Relaxed surfaces of Sc6AsS3 (C2/m)

Miller indices refer to the conventional cell with roughly a = 6.4 Å, b = 11.0 Å, c = 6.4 Å, beta = 109.4°. A slab's termination, or an adsorbate's site, needn't be the most stable one. Unless it was free, the lattice is the bulk crystal's, which may come from another functional.

A (10-1) slab (4 As, 12 S and 24 Sc atoms), relaxed in r2SCAN:
40
Lattice="7.312 0 0 0 10.8544 0 0 0 22.704" pbc="T T F"
As 1.771 5.427 7.105
S 5.374 1.799 7.326
S 5.374 9.055 7.326
S 5.447 5.427 7.358
Sc 3.56 0 7.594
Sc 7.214 3.619 7.639
Sc 7.214 7.235 7.639
Sc 7.179 0 7.676
Sc 3.632 3.689 7.849
Sc 3.632 7.165 7.849
Sc 1.652 1.783 10.01
Sc 5.4 1.867 10.013
Sc 1.788 5.427 9.954
Sc 5.404 5.427 9.979
Sc 5.4 8.987 10.013
Sc 1.652 9.071 10.01
As 3.576 0 10.125
S 7.236 3.653 10.123
S 7.236 7.201 10.123
S 7.129 0 10.171
S 1.803 5.427 12.533
S 1.697 1.774 12.581
As 5.356 5.427 12.579
S 1.697 9.081 12.581
Sc 3.529 0 12.725
Sc 7.144 0 12.75
Sc 3.532 3.56 12.691
Sc 7.28 3.644 12.694
Sc 7.28 7.21 12.694
Sc 3.532 7.294 12.691
Sc 5.3 1.738 14.855
Sc 5.3 9.116 14.855
Sc 1.753 5.427 15.028
Sc 1.719 1.808 15.065
Sc 5.372 5.427 15.11
Sc 1.719 9.047 15.065
S 3.485 0 15.346
S 3.559 3.628 15.378
S 3.559 7.226 15.378
As 7.161 0 15.599

A (131) slab (4 As, 12 S and 24 Sc atoms), relaxed in r2SCAN:
40
Lattice="8.164 0 0 3.3781 9.7602 0 0 0 22.6868" pbc="T T F"
As 7.405 5.696 7.09
S 5.751 0.826 7.313
S 4.059 4.019 7.293
S 2.602 7.351 7.387
Sc 0.007 0.022 7.607
Sc 9.872 4.939 7.634
Sc 3.336 1.617 7.668
Sc 8.308 8.132 7.652
Sc 6.474 3.3 7.827
Sc 4.969 6.396 7.854
Sc 4.119 4.066 9.94
Sc 7.389 5.706 9.941
Sc 5.712 0.828 9.997
Sc 0.895 2.455 9.987
Sc 2.562 7.273 10.042
Sc 5.92 8.99 10.01
S 3.312 1.649 10.141
S 9.831 4.892 10.115
As 3.392 9.738 10.14
S 8.338 8.131 10.159
S 0.852 2.437 12.545
As 4.15 4.108 12.547
S 7.368 5.715 12.528
Sc 4.98 6.573 12.645
S 5.875 8.954 12.572
Sc 0.044 0.02 12.746
Sc 3.269 1.631 12.7
Sc 6.615 3.258 12.689
Sc 9.786 4.856 12.676
Sc 8.317 8.14 12.746
Sc 10.737 7.45 14.833
Sc 5.854 0.786 14.86
Sc 8.991 2.469 15.019
Sc 7.398 5.714 15.035
Sc 4.156 4.064 15.079
Sc 5.834 8.907 15.052
S 4.939 6.495 15.299
S 0.105 0.067 15.394
S 6.576 3.26 15.373
As 8.3 8.15 15.597
